Relaxed structures from a DFT study of interstitial C near the interface of SiO2 on 4H-SiC(11-20)

They can include metastable forms and reference structures, such as a clean host or a free molecule. Learned potentials proposed many of the starting structures, and made any amorphous part.

A periodic cell (C81H4O57Si106), relaxed in r2SCAN:
248
Lattice="10.6618 0 0 0 10.0772 0 0.455 0.5969 26.1351" pbc="T T T"
C 8.092 2.111 0.5
Si 2.791 0.155 0.561
C 2.811 2.078 0.55
C 4.542 7.075 0.629
Si 6.333 7.621 0.641
C 6.409 9.516 0.594
Si 8.106 0.21 0.69
Si 1.008 2.633 0.746
Si 6.319 2.723 0.747
Si 4.561 5.187 0.691
C 10.038 7.22 0.722
C 1.072 9.513 0.72
C 0.922 4.529 0.757
C 6.327 4.595 0.793
Si 9.91 5.35 0.765
Si 1.163 7.668 0.862
Si 5.433 0.148 2.134
Si 3.686 2.667 2.148
Si 9.008 2.728 2.115
C 3.663 9.611 2.118
Si 0.108 0.169 2.189
C 5.451 2.036 2.236
C 0.106 2.053 2.237
C 3.674 4.549 2.21
C 9.016 4.619 2.249
C 7.258 7.106 2.203
Si 3.709 7.706 2.213
Si 9.033 7.769 2.215
C 8.997 9.656 2.206
Si 1.901 5.159 2.267
Si 7.237 5.222 2.288
C 1.97 7.031 2.347
Si 2.787 0.164 3.648
Si 8.103 0.194 3.733
C 2.786 2.053 3.693
C 8.121 2.086 3.701
C 4.602 7.084 3.735
Si 6.364 7.73 3.745
C 1.007 9.606 3.728
C 6.338 9.615 3.706
Si 1.004 2.675 3.769
Si 6.34 2.68 3.766
C 1.007 4.558 3.798
C 6.341 4.57 3.796
Si 4.569 5.188 3.757
Si 9.9 5.21 3.79
C 9.901 7.113 3.768
Si 1.022 7.715 3.8
C 3.686 9.586 5.142
Si 5.449 0.174 5.268
Si 10.742 0.167 5.264
C 0.113 2.054 5.299
C 5.462 2.065 5.312
Si 3.672 2.676 5.259
Si 9.012 2.694 5.271
C 3.678 4.557 5.292
C 9.009 4.582 5.317
Si 1.905 5.189 5.325
Si 7.232 5.217 5.32
C 1.908 7.09 5.329
C 7.234 7.113 5.298
Si 3.693 7.696 5.263
Si 9.004 7.73 5.302
C 8.974 9.62 5.277
Si 2.677 10.218 6.558
C 2.76 2.011 6.748
Si 8.13 0.178 6.838
C 8.148 2.07 6.828
Si 1.013 2.678 6.841
Si 6.384 2.718 6.841
C 4.586 7.043 6.794
C 9.889 7.099 6.844
Si 6.343 7.721 6.846
C 0.94 9.595 6.798
C 1.012 4.559 6.858
C 6.365 4.588 6.854
Si 4.566 5.139 6.854
Si 9.9 5.203 6.856
Si 1 7.703 6.851
C 6.321 9.623 6.858
C 3.472 9.341 7.949
Si 3.658 7.552 8.326
C 0.147 2.078 8.418
C 5.598 2.153 8.411
Si 3.686 2.352 8.403
Si 9.026 2.696 8.395
C 3.685 4.499 8.392
C 9.021 4.586 8.4
Si 1.919 5.145 8.405
Si 7.244 5.217 8.4
C 1.87 7.052 8.392
C 7.245 7.115 8.385
Si 9.023 7.739 8.392
C 9.028 9.631 8.393
Si 0.153 10.265 8.395
Si 5.659 0.296 8.475
C 3.821 0.336 8.72
Si 4.571 5.18 9.92
Si 9.913 5.231 9.936
C 4.578 7.117 9.902
C 9.921 7.128 9.933
Si 1.043 7.733 9.944
Si 6.369 7.734 9.927
C 8.154 2.08 9.959
Si 0.991 2.731 9.998
Si 6.387 2.738 9.976
C 1.014 4.6 9.966
C 6.372 4.613 9.961
C 1.054 9.636 9.956
C 6.406 9.62 9.987
Si 8.174 10.261 9.963
C 2.732 2.154 10.061
Si 2.775 0.294 10.213
C 5.455 2.094 11.51
Si 3.677 2.736 11.52
Si 9.017 2.712 11.501
C 3.71 4.603 11.502
C 9.041 4.602 11.48
Si 1.935 5.227 11.5
Si 7.263 5.235 11.494
C 1.933 7.12 11.482
C 7.283 7.128 11.466
Si 3.708 7.723 11.462
Si 9.059 7.751 11.483
C 9.037 9.635 11.498
Si 5.463 10.277 11.513
Si 10.8 10.275 11.517
C 10.777 2.096 11.56
C 3.7 9.607 11.609
C 4.663 7.062 12.933
C 2.754 2.055 13.002
C 8.094 2.067 13.029
Si 4.614 5.19 13.04
Si 9.962 5.249 12.996
C 9.965 7.131 13.028
Si 1.085 7.762 13.041
Si 6.397 7.764 12.984
C 6.327 9.655 13.043
Si 8.104 10.248 13.032
Si 1.033 2.743 13.108
Si 6.342 2.707 13.077
C 1.093 4.64 13.078
C 6.39 4.59 13.051
C 1.015 9.639 13.056
Si 2.78 10.252 13.118
Si 3.873 7.699 14.44
Si 3.586 2.619 14.517
Si 8.984 2.751 14.474
C 9.052 4.629 14.507
Si 7.304 5.319 14.525
C 7.28 7.177 14.524
C 9.006 9.573 14.512
C 5.376 2.06 14.617
C 10.726 2.054 14.626
C 3.743 4.524 14.627
Si 2.006 5.345 14.63
C 2.088 7.225 14.563
Si 9.036 7.718 14.557
C 3.736 9.539 14.59
Si 5.472 10.24 14.646
Si 10.71 10.236 14.556
H 8.509 9.944 15.416
H 2.906 2.121 15.728
O 4.782 7.257 15.762
O 5.493 2.728 15.925
O 6.459 5.033 15.895
O 0.974 5.065 15.856
Si 10.029 5.327 15.947
O 9.718 6.939 15.881
O 3.108 9.443 15.929
O 0.601 9.493 15.901
O 6.227 9.468 15.89
O 0.34 2.444 16.036
O 8.449 2.362 15.993
Si 5.007 4.322 16.024
Si 6.316 7.817 16.002
Si 1.798 8.406 16.01
Si 9.681 2.819 16.977
O 9.609 4.44 17.253
O 6.963 7.462 17.449
O 1.627 7.575 17.374
O 4.361 4.655 17.453
O 9.664 2.061 18.367
Si 7.175 8.109 18.93
Si 4.552 4.278 19.003
Si 1.723 7.772 18.971
O 8.611 8.873 18.98
O 5.86 9.035 19.146
O 3.303 8.02 19.217
O 3.976 2.814 19.273
O 6.122 4.296 19.362
O 0.635 8.908 19.377
O 3.721 10.422 19.601
Si 4.406 9.009 19.848
Si 9.307 2.096 19.938
O 3.759 5.317 19.927
O 1.395 6.452 19.857
Si 9.835 9.197 20.014
Si 3.291 1.73 20.225
O 1.697 1.967 20.234
O 7.754 2.42 20.183
O 7.211 7.068 20.158
O 9.693 0.647 20.491
O 10.162 3.196 20.749
Si 6.87 3.674 20.658
Si 2.464 5.684 20.813
Si 0.99 2.953 21.305
O 7.742 4.841 21.336
O 1.757 4.369 21.406
O 9.711 8.37 21.387
O 4.592 8.631 21.407
Si 7.174 6.325 21.593
O 3.704 1.768 21.785
O 5.787 3.239 21.75
O 3.007 6.599 22.039
O 5.649 6.33 22.149
Si 4.409 7.348 22.376
Si 4.983 2.191 22.655
O 8.098 6.976 22.748
O 1.01 2.269 22.783
Si 8.974 8.33 22.815
O 5.888 0.907 22.965
O 7.978 9.561 23.117
Si 7.179 0.649 23.904
O 8.062 2.015 23.908
O 4.425 7.872 23.897
O 4.517 2.884 24.024
O 10.029 3.759 24.022
O 10.122 8.259 23.957
Si 0.846 3.119 24.147
O 2.207 4.017 24.319
O 7.582 4.553 24.416
Si 8.632 3.293 24.724
Si 3.623 3.665 25.098
O 7.446 7.414 25.449
Si 3.954 8.344 25.352
Si 10.289 8.971 25.389
O 3.848 9.984 25.419
O 6.46 10.462 25.362
O 4.309 5.091 25.503
Si 7.761 5.788 25.484
O 0.955 9.945 25.495
O 9.139 10.109 25.505
O 0.744 2.444 25.619
H 6.003 2.878 25.72
O 9.371 5.642 25.66
O 2.466 7.734 25.681
H 1.903 5.524 26.023

A periodic cell (C81H4O57Si106, charge -2), relaxed in r2SCAN:
248
Lattice="10.6618 0 0 0 10.0772 0 0.455 0.5969 26.1351" pbc="T T T"
C 8.137 2.102 0.495
Si 2.842 0.141 0.574
C 2.852 2.067 0.551
C 4.587 7.065 0.626
Si 6.38 7.611 0.643
C 6.457 9.506 0.587
Si 8.157 0.197 0.692
Si 4.602 5.176 0.7
C 10.084 7.208 0.718
C 1.122 9.501 0.725
Si 1.051 2.622 0.762
Si 6.362 2.711 0.75
C 0.965 4.517 0.762
C 6.369 4.583 0.793
Si 9.953 5.337 0.776
Si 1.21 7.656 0.874
Si 5.486 0.133 2.133
Si 9.054 2.716 2.129
C 3.716 9.602 2.116
Si 0.165 0.156 2.208
C 0.151 2.041 2.243
C 5.495 2.022 2.225
Si 3.729 2.655 2.16
C 3.717 4.539 2.21
C 7.306 7.092 2.192
Si 3.758 7.701 2.226
Si 9.081 7.758 2.223
C 9.054 9.645 2.196
C 9.059 4.607 2.251
Si 1.945 5.149 2.282
Si 7.279 5.209 2.297
C 2.018 7.021 2.351
Si 2.847 0.15 3.676
Si 8.171 0.179 3.742
C 2.827 2.042 3.685
C 8.167 2.074 3.696
C 4.647 7.079 3.737
Si 6.412 7.719 3.747
C 1.072 9.597 3.732
C 6.403 9.601 3.68
Si 1.052 2.664 3.786
Si 6.381 2.663 3.768
C 1.047 4.548 3.804
C 6.379 4.555 3.79
Si 4.607 5.184 3.771
Si 9.942 5.201 3.801
C 9.951 7.102 3.764
Si 1.074 7.709 3.818
C 3.727 9.591 5.158
Si 5.503 0.146 5.254
Si 0.189 0.155 5.303
C 0.161 2.046 5.306
C 5.496 2.045 5.285
Si 3.709 2.667 5.263
Si 9.057 2.681 5.281
C 3.709 4.547 5.285
C 9.046 4.57 5.317
Si 1.941 5.186 5.343
Si 7.265 5.196 5.327
C 1.946 7.086 5.342
C 7.29 7.088 5.281
Si 3.734 7.708 5.288
Si 9.056 7.725 5.307
C 9.082 9.613 5.265
C 2.806 2.032 6.737
Si 8.19 0.164 6.807
C 8.173 2.058 6.812
Si 6.387 2.676 6.837
C 6.38 4.555 6.845
C 4.628 7.004 6.78
Si 6.375 7.719 6.819
C 6.463 9.602 6.756
Si 2.847 10.208 6.757
Si 1.061 2.67 6.86
C 1.037 4.563 6.87
Si 4.582 5.125 6.864
Si 9.927 5.202 6.866
C 9.925 7.101 6.854
Si 1.052 7.723 6.882
C 1.051 9.603 6.862
C 3.943 9.364 7.931
C 5.543 2.046 8.346
Si 3.732 7.628 8.306
Si 5.502 10.219 8.313
C 0.146 2.08 8.425
Si 9.022 2.685 8.385
C 3.681 4.512 8.403
C 9.015 4.579 8.394
Si 1.937 5.179 8.421
Si 7.233 5.204 8.391
C 1.913 7.097 8.42
C 7.24 7.104 8.379
Si 9.015 7.744 8.387
C 9.03 9.63 8.386
Si 0.17 10.262 8.423
Si 3.637 2.263 8.46
C 3.463 0.379 8.786
C 8.107 2.072 9.936
Si 6.317 2.684 9.911
C 6.338 4.578 9.937
Si 4.543 5.182 9.918
Si 9.881 5.24 9.931
C 4.558 7.098 9.922
C 9.887 7.127 9.937
Si 6.325 7.736 9.908
C 6.304 9.616 9.924
Si 8.087 10.251 9.919
Si 0.942 2.761 10.015
C 0.978 4.628 9.968
Si 1.011 7.745 9.953
C 0.909 9.624 10.039
C 2.646 2.21 10.137
Si 2.593 0.328 10.247
Si 3.66 7.738 11.449
Si 5.362 10.277 11.446
C 5.391 2.094 11.487
Si 8.949 2.709 11.486
Si 3.617 2.754 11.537
C 3.672 4.618 11.517
C 8.992 4.6 11.474
Si 1.897 5.236 11.498
Si 7.213 5.222 11.469
C 1.889 7.124 11.495
C 7.234 7.116 11.457
Si 9.001 7.754 11.468
C 8.925 9.636 11.498
Si 10.685 10.274 11.535
C 10.699 2.101 11.573
C 3.608 9.614 11.616
C 4.609 7.073 12.94
C 2.69 2.06 13.03
C 8.023 2.069 13.027
Si 6.273 2.704 13.046
C 6.337 4.59 13.044
Si 4.565 5.205 13.034
Si 9.91 5.251 12.982
C 9.912 7.134 13.024
Si 1.03 7.771 13.033
Si 6.338 7.771 12.959
C 6.24 9.659 13.015
Si 8.012 10.247 13.015
Si 0.97 2.743 13.103
C 1.042 4.643 13.081
C 0.937 9.645 13.073
Si 2.711 10.255 13.118
Si 3.817 7.711 14.435
Si 3.525 2.627 14.526
Si 8.918 2.751 14.465
C 8.996 4.631 14.502
Si 7.249 5.325 14.505
C 7.223 7.184 14.509
Si 8.978 7.725 14.538
C 8.931 9.58 14.506
C 5.312 2.064 14.599
C 10.66 2.056 14.625
C 3.691 4.535 14.634
Si 1.951 5.351 14.623
C 2.031 7.231 14.566
C 3.663 9.548 14.598
Si 5.4 10.243 14.614
Si 10.638 10.235 14.557
H 8.428 9.94 15.41
H 2.88 2.151 15.767
O 4.727 7.273 15.771
O 5.473 2.742 15.904
O 0.918 5.077 15.858
O 6.412 5.055 15.892
Si 9.972 5.337 15.93
O 9.656 6.947 15.877
O 0.524 9.489 15.914
O 3.041 9.452 15.947
O 6.166 9.482 15.871
O 8.396 2.372 16.002
O 0.289 2.452 16.036
Si 4.967 4.327 16.004
Si 6.264 7.833 15.976
Si 1.736 8.413 15.998
Si 9.634 2.837 16.964
O 9.558 4.456 17.251
O 6.927 7.497 17.435
O 1.593 7.577 17.373
O 4.341 4.643 17.457
O 9.642 2.087 18.367
Si 7.166 8.13 18.91
Si 4.556 4.262 18.994
Si 1.725 7.772 18.958
O 8.613 8.881 18.975
O 3.315 7.994 19.202
O 5.859 9.067 19.159
O 4.039 2.774 19.274
O 6.124 4.316 19.364
O 0.649 8.918 19.381
O 3.663 10.396 19.606
Si 4.396 9.004 19.84
Si 9.304 2.104 19.936
O 3.736 5.267 19.935
O 1.396 6.461 19.861
Si 9.842 9.202 20.005
O 7.208 7.084 20.138
Si 3.307 1.727 20.23
O 1.722 2.015 20.236
O 7.752 2.428 20.197
O 9.697 0.653 20.479
Si 6.872 3.691 20.657
O 10.163 3.191 20.762
Si 2.458 5.687 20.819
Si 0.992 2.966 21.322
O 7.754 4.86 21.318
O 1.723 4.399 21.436
O 9.735 8.375 21.378
O 4.585 8.633 21.401
Si 7.186 6.344 21.576
O 3.74 1.75 21.782
O 5.791 3.263 21.754
O 3.02 6.602 22.034
O 5.661 6.34 22.13
Si 4.42 7.353 22.377
Si 5.014 2.19 22.659
O 8.114 6.992 22.726
O 1.04 2.264 22.787
Si 9.005 8.336 22.815
O 5.941 0.92 22.95
O 8.018 9.574 23.1
Si 7.227 0.659 23.904
O 8.111 2.023 23.898
O 4.449 7.871 23.894
O 4.544 2.87 24.025
O 10.074 3.757 24.022
O 10.155 8.258 23.951
Si 0.889 3.117 24.159
O 2.253 4.009 24.312
O 7.632 4.554 24.41
Si 8.678 3.292 24.738
Si 3.661 3.654 25.115
O 6.508 10.456 25.349
O 7.488 7.403 25.439
Si 3.995 8.337 25.365
Si 10.333 8.962 25.396
O 3.89 9.976 25.414
O 4.354 5.081 25.5
Si 7.803 5.779 25.496
O 0.996 9.939 25.496
O 9.18 10.102 25.491
O 0.787 2.439 25.623
H 6.056 2.881 25.708
O 9.415 5.631 25.664
O 2.506 7.727 25.681
H 1.948 5.515 26.031

A periodic cell (C81H4O57Si106, charge -1, net moment 1 μB), relaxed in r2SCAN:
248
Lattice="10.6618 0 0 0 10.0772 0 0.455 0.5969 26.1351" pbc="T T T"
C 8.135 2.098 0.496
Si 2.839 0.138 0.571
C 2.851 2.062 0.554
C 4.586 7.06 0.627
Si 6.379 7.606 0.638
C 6.455 9.502 0.583
Si 8.155 0.194 0.686
Si 6.361 2.707 0.746
Si 4.601 5.171 0.696
C 10.083 7.203 0.717
C 1.121 9.496 0.724
Si 1.049 2.617 0.757
C 0.963 4.513 0.762
C 6.367 4.579 0.792
Si 9.952 5.333 0.77
Si 1.208 7.651 0.868
Si 5.485 0.13 2.125
Si 9.052 2.712 2.122
C 3.714 9.596 2.119
Si 0.161 0.153 2.2
C 0.149 2.037 2.243
C 5.493 2.018 2.227
Si 3.728 2.65 2.158
C 3.715 4.533 2.212
C 7.305 7.087 2.192
Si 3.755 7.693 2.22
Si 9.08 7.753 2.215
C 9.051 9.64 2.196
C 9.057 4.603 2.25
Si 1.943 5.144 2.277
Si 7.278 5.204 2.291
C 2.016 7.016 2.35
Si 2.841 0.145 3.665
Si 8.171 0.177 3.733
C 2.826 2.037 3.695
C 8.165 2.07 3.698
C 4.647 7.07 3.735
Si 6.413 7.711 3.74
C 1.068 9.592 3.731
C 6.402 9.595 3.678
Si 1.047 2.661 3.782
Si 6.38 2.659 3.764
C 1.046 4.544 3.803
C 6.378 4.549 3.791
Si 4.607 5.175 3.766
Si 9.94 5.196 3.796
C 9.949 7.097 3.763
Si 1.071 7.703 3.81
Si 5.508 0.142 5.239
C 3.733 9.574 5.151
Si 0.183 0.155 5.293
C 0.158 2.045 5.31
C 5.494 2.039 5.289
Si 3.709 2.665 5.266
Si 9.051 2.68 5.279
C 3.708 4.545 5.291
C 9.046 4.567 5.318
Si 1.938 5.182 5.338
Si 7.265 5.188 5.323
C 1.946 7.082 5.338
C 7.289 7.081 5.279
Si 3.735 7.688 5.275
Si 9.057 7.719 5.301
C 9.077 9.609 5.264
C 6.465 9.585 6.747
Si 2.846 10.215 6.679
Si 8.197 0.163 6.803
C 2.803 2.026 6.756
C 8.166 2.057 6.817
Si 6.381 2.676 6.839
C 4.623 7.018 6.791
Si 6.385 7.7 6.812
Si 1.05 2.672 6.861
C 1.038 4.564 6.871
C 6.377 4.555 6.85
Si 4.581 5.128 6.866
Si 9.926 5.201 6.864
C 9.927 7.101 6.853
Si 1.05 7.719 6.873
C 1.059 9.605 6.852
C 3.92 9.433 7.97
Si 3.73 7.643 8.315
Si 5.574 10.228 8.276
C 5.532 2.041 8.361
C 10.807 2.084 8.428
Si 9.021 2.69 8.388
C 3.683 4.501 8.407
C 9.018 4.582 8.396
Si 1.936 5.182 8.42
Si 7.238 5.203 8.394
C 1.921 7.107 8.414
C 7.246 7.104 8.378
Si 9.022 7.741 8.386
C 9.032 9.63 8.383
Si 0.162 10.267 8.417
Si 3.634 2.323 8.469
C 3.449 0.39 8.813
C 8.111 2.078 9.94
Si 6.324 2.691 9.927
C 6.342 4.583 9.94
Si 4.55 5.188 9.923
Si 9.884 5.246 9.934
C 4.565 7.111 9.916
C 9.895 7.134 9.936
Si 6.339 7.736 9.912
C 6.312 9.622 9.913
Si 8.1 10.259 9.924
Si 0.938 2.773 10.023
C 0.982 4.639 9.968
Si 1.018 7.749 9.954
C 0.914 9.634 10.029
C 2.645 2.226 10.148
Si 2.575 0.347 10.299
C 5.398 2.101 11.494
Si 8.954 2.718 11.494
C 3.68 4.63 11.519
C 8.999 4.608 11.475
Si 1.902 5.245 11.503
Si 7.22 5.227 11.475
C 1.898 7.135 11.494
C 7.243 7.123 11.456
Si 3.67 7.743 11.453
Si 9.011 7.758 11.473
C 8.935 9.641 11.497
Si 5.385 10.286 11.463
Si 10.689 10.285 11.539
C 10.704 2.11 11.575
Si 3.624 2.768 11.55
C 3.626 9.626 11.616
C 4.618 7.083 12.939
C 2.699 2.071 13.034
C 8.032 2.077 13.03
C 6.345 4.599 13.046
Si 4.573 5.213 13.043
Si 9.918 5.258 12.988
C 9.921 7.142 13.024
Si 1.039 7.778 13.039
Si 6.349 7.776 12.966
C 6.254 9.665 13.016
Si 8.026 10.256 13.022
Si 6.283 2.714 13.057
Si 0.977 2.753 13.112
C 1.05 4.652 13.082
C 0.949 9.655 13.069
Si 2.723 10.267 13.128
Si 3.826 7.716 14.44
Si 3.535 2.637 14.535
Si 8.927 2.76 14.472
C 9.005 4.639 14.504
Si 7.259 5.332 14.512
C 7.233 7.19 14.511
Si 8.988 7.731 14.544
C 8.943 9.587 14.507
C 5.322 2.073 14.605
C 10.67 2.065 14.63
C 3.7 4.544 14.637
Si 1.96 5.359 14.63
C 2.041 7.239 14.566
C 3.675 9.554 14.599
Si 10.649 10.245 14.562
Si 5.411 10.252 14.623
H 8.442 9.95 15.412
H 2.883 2.155 15.769
O 4.738 7.278 15.769
O 5.476 2.748 15.909
O 0.927 5.082 15.859
O 6.421 5.06 15.894
Si 9.981 5.342 15.939
O 9.667 6.953 15.876
O 0.537 9.496 15.912
O 3.051 9.459 15.943
O 6.179 9.487 15.87
O 8.403 2.378 16.002
O 0.294 2.459 16.038
Si 4.974 4.336 16.016
Si 6.275 7.838 15.984
Si 1.746 8.418 16.007
Si 9.639 2.84 16.974
O 9.563 4.46 17.253
O 6.937 7.497 17.436
O 1.603 7.579 17.374
O 4.345 4.651 17.462
O 9.645 2.086 18.37
Si 7.172 8.129 18.916
Si 4.557 4.262 19.002
Si 1.731 7.77 18.964
O 8.619 8.879 18.974
O 3.321 7.992 19.203
O 5.863 9.063 19.157
O 4.034 2.774 19.267
O 6.126 4.31 19.365
O 0.654 8.916 19.38
O 3.669 10.395 19.605
Si 4.401 9.003 19.842
Si 9.305 2.1 19.941
O 3.74 5.266 19.942
O 1.4 6.457 19.862
Si 9.847 9.199 20.006
O 7.213 7.08 20.14
Si 3.306 1.725 20.226
O 1.72 2.013 20.232
O 7.752 2.421 20.198
O 9.701 0.649 20.481
Si 6.874 3.685 20.659
O 10.163 3.189 20.765
Si 2.459 5.683 20.824
Si 0.994 2.962 21.32
O 7.757 4.853 21.32
O 1.725 4.395 21.441
O 9.736 8.369 21.377
O 4.59 8.632 21.403
Si 7.189 6.338 21.577
O 3.737 1.752 21.78
O 5.794 3.259 21.757
O 3.021 6.6 22.038
O 5.664 6.335 22.131
Si 4.423 7.348 22.374
Si 5.012 2.186 22.655
O 8.116 6.983 22.73
O 1.04 2.258 22.786
Si 9.006 8.328 22.811
O 5.936 0.912 22.949
O 8.018 9.565 23.103
Si 7.222 0.65 23.897
O 8.107 2.013 23.9
O 4.455 7.865 23.894
O 10.156 8.251 23.949
O 4.544 2.86 24.029
O 10.073 3.752 24.025
Si 0.887 3.108 24.156
O 2.25 4.003 24.319
O 7.628 4.546 24.41
Si 8.675 3.285 24.73
Si 3.661 3.648 25.11
O 6.506 10.449 25.349
O 7.486 7.398 25.439
Si 3.995 8.331 25.359
Si 10.334 8.957 25.389
O 3.892 9.971 25.419
O 4.351 5.075 25.503
Si 7.802 5.774 25.488
O 0.999 9.932 25.496
O 9.183 10.098 25.493
O 0.785 2.432 25.624
H 6.051 2.87 25.711
O 9.412 5.628 25.663
O 2.507 7.72 25.681
H 1.947 5.509 26.029

A periodic cell (C81H4O57Si106, charge -2), relaxed in r2SCAN:
248
Lattice="10.6618 0 0 0 10.0772 0 0.455 0.5969 26.1351" pbc="T T T"
C 8.099 2.124 0.5
Si 2.802 0.165 0.61
C 2.82 2.088 0.57
C 4.546 7.087 0.643
Si 6.337 7.632 0.648
C 6.415 9.529 0.599
Si 8.115 0.221 0.698
Si 4.567 5.197 0.711
C 10.041 7.233 0.704
C 1.081 9.525 0.729
Si 1.015 2.646 0.76
Si 6.325 2.734 0.76
C 0.929 4.54 0.751
C 6.333 4.605 0.797
Si 9.915 5.361 0.768
Si 1.167 7.679 0.854
Si 9.019 2.742 2.129
Si 0.126 0.181 2.207
Si 5.443 0.16 2.154
C 5.459 2.047 2.242
C 0.118 2.066 2.242
Si 3.695 2.679 2.183
C 3.682 4.561 2.221
C 9.025 4.631 2.245
C 7.261 7.117 2.195
Si 3.706 7.72 2.24
Si 9.041 7.78 2.209
C 3.671 9.626 2.174
C 9.012 9.669 2.2
Si 1.907 5.171 2.273
Si 7.246 5.233 2.299
C 1.973 7.04 2.322
Si 2.803 0.173 3.744
Si 8.124 0.21 3.742
C 2.798 2.067 3.728
C 8.132 2.1 3.697
C 9.908 7.125 3.74
Si 6.35 7.739 3.743
C 1.029 9.617 3.73
C 6.354 9.625 3.701
Si 1.014 2.695 3.787
Si 6.352 2.692 3.778
C 1.02 4.574 3.793
C 6.348 4.58 3.795
Si 4.574 5.208 3.779
Si 9.911 5.221 3.799
C 4.589 7.107 3.754
Si 1.035 7.725 3.786
Si 0.132 0.19 5.28
Si 5.475 0.17 5.287
C 0.13 2.066 5.297
C 5.477 2.067 5.308
Si 3.693 2.692 5.298
Si 9.027 2.708 5.284
C 3.697 4.583 5.304
C 9.025 4.586 5.315
Si 1.913 5.204 5.345
Si 7.251 5.216 5.329
C 1.915 7.108 5.294
C 7.216 7.11 5.256
Si 3.693 7.726 5.322
Si 8.959 7.747 5.253
C 3.7 9.613 5.275
C 9.009 9.64 5.263
C 9.776 7.12 6.741
Si 0.866 7.768 6.718
Si 8.153 0.173 6.838
C 2.814 2.047 6.824
C 8.15 2.072 6.829
C 1.048 4.543 6.846
C 4.625 7.106 6.83
Si 6.39 7.726 6.837
C 1.021 9.643 6.8
C 6.378 9.619 6.821
Si 2.816 10.231 6.832
Si 1.037 2.685 6.85
Si 6.374 2.698 6.858
C 6.375 4.585 6.859
Si 4.587 5.205 6.868
Si 9.95 5.238 6.862
C 1.158 6.975 8.218
C 0.151 2.054 8.397
C 5.499 2.065 8.393
Si 3.707 2.682 8.369
Si 9.049 2.701 8.386
C 3.712 4.543 8.372
C 9.05 4.59 8.392
Si 7.273 5.217 8.405
C 7.28 7.111 8.387
Si 9.075 7.714 8.4
C 3.741 9.635 8.367
C 9.038 9.613 8.378
Si 0.155 10.224 8.388
Si 5.505 10.261 8.38
Si 1.895 5.269 8.467
Si 3.916 7.759 8.459
C 2.461 6.979 8.969
C 2.809 2.043 9.9
C 8.152 2.068 9.928
Si 6.374 2.694 9.941
C 6.382 4.574 9.944
Si 4.59 5.224 9.912
Si 9.939 5.229 9.94
Si 1.044 7.686 9.943
C 1.033 9.601 9.93
C 6.388 9.624 9.931
Si 2.808 10.213 9.912
Si 8.16 10.249 9.926
Si 1.032 2.686 9.954
C 1.025 4.549 9.986
C 4.76 7.105 9.993
C 9.868 7.104 10.024
Si 6.462 7.73 9.968
Si 3.679 2.683 11.426
Si 3.689 7.692 11.426
C 5.46 2.064 11.486
C 10.789 2.06 11.525
Si 9.025 2.689 11.472
C 3.705 4.567 11.464
C 9.045 4.569 11.483
Si 1.932 5.227 11.491
Si 7.273 5.206 11.481
C 7.308 7.101 11.518
Si 9.052 7.73 11.531
C 3.69 9.591 11.464
C 9.021 9.621 11.484
Si 5.455 10.243 11.459
Si 10.805 10.236 11.479
C 1.903 7.099 11.588
C 2.747 2.028 12.919
C 4.639 7.035 12.941
C 8.09 2.043 13.011
Si 6.336 2.686 13.044
C 6.379 4.568 13.042
Si 4.596 5.163 13.007
Si 9.958 5.226 12.994
Si 6.371 7.733 12.981
C 1.006 9.614 13.046
C 6.31 9.627 13.009
Si 2.773 10.221 12.993
Si 8.092 10.224 13.003
Si 1.027 2.718 13.069
C 1.087 4.609 13.086
C 9.958 7.108 13.079
Si 1.074 7.734 13.086
Si 3.568 2.589 14.439
Si 3.85 7.672 14.431
Si 8.976 2.726 14.454
C 9.034 4.605 14.512
Si 7.283 5.298 14.517
C 7.255 7.159 14.539
C 3.724 9.518 14.504
C 8.988 9.556 14.499
Si 10.7 10.214 14.532
C 5.357 2.035 14.579
C 10.72 2.03 14.603
C 3.722 4.492 14.605
Si 1.984 5.32 14.628
C 2.075 7.203 14.614
Si 9.015 7.699 14.571
Si 5.45 10.218 14.591
H 8.496 9.948 15.396
H 2.875 2.076 15.637
O 4.749 7.269 15.787
O 3.055 9.502 15.836
O 5.474 2.691 15.899
O 6.431 5.005 15.891
O 0.954 5.054 15.872
Si 10.007 5.309 15.944
O 9.675 6.916 15.919
O 0.555 9.473 15.905
O 6.197 9.47 15.864
O 8.449 2.328 15.984
O 0.341 2.426 16.02
Si 4.983 4.281 15.987
Si 6.287 7.82 15.987
Si 1.787 8.42 15.99
Si 9.683 2.796 16.951
O 9.597 4.411 17.257
O 4.345 4.613 17.433
O 1.653 7.634 17.395
O 6.93 7.493 17.458
O 9.675 2.045 18.356
Si 7.168 8.142 18.923
Si 4.549 4.28 18.982
Si 1.732 7.812 18.98
O 8.612 8.897 18.981
O 5.865 9.085 19.171
O 4.035 2.797 19.29
O 3.318 8.022 19.259
O 6.114 4.348 19.367
O 0.647 8.951 19.398
O 3.684 10.423 19.638
Si 9.307 2.117 19.918
O 3.722 5.297 19.905
O 1.387 6.494 19.87
Si 4.412 9.029 19.872
Si 9.835 9.226 20.014
Si 3.302 1.752 20.245
O 1.715 2.027 20.238
O 7.754 2.459 20.157
O 7.204 7.106 20.16
O 9.678 0.674 20.502
Si 6.87 3.708 20.647
O 10.16 3.218 20.734
Si 2.457 5.712 20.809
Si 0.983 2.991 21.31
O 7.749 4.872 21.324
O 1.726 4.419 21.425
O 9.714 8.393 21.383
O 4.613 8.657 21.431
Si 7.18 6.354 21.59
O 5.8 3.264 21.749
O 3.715 1.794 21.804
O 3.027 6.619 22.03
O 5.658 6.349 22.154
Si 4.422 7.37 22.392
Si 5.001 2.22 22.668
O 8.108 7.001 22.742
O 1.008 2.295 22.78
Si 8.982 8.357 22.816
O 5.908 0.936 22.966
O 7.983 9.585 23.108
Si 7.197 0.674 23.913
O 8.08 2.039 23.903
O 4.435 7.896 23.909
O 10.135 8.293 23.947
O 4.537 2.909 24.034
O 10.041 3.777 24.028
Si 0.858 3.136 24.157
O 2.229 4.019 24.317
O 7.592 4.57 24.415
Si 8.643 3.312 24.741
Si 3.636 3.673 25.124
O 7.441 7.424 25.442
Si 3.965 8.36 25.376
Si 10.297 8.993 25.392
O 6.474 10.482 25.361
O 4.316 5.106 25.513
Si 7.762 5.8 25.495
O 0.961 9.971 25.497
O 3.873 10 25.461
O 9.138 10.127 25.496
O 0.758 2.458 25.622
H 6.015 2.895 25.727
O 9.374 5.655 25.658
O 2.466 7.76 25.659
H 1.91 5.536 26.018
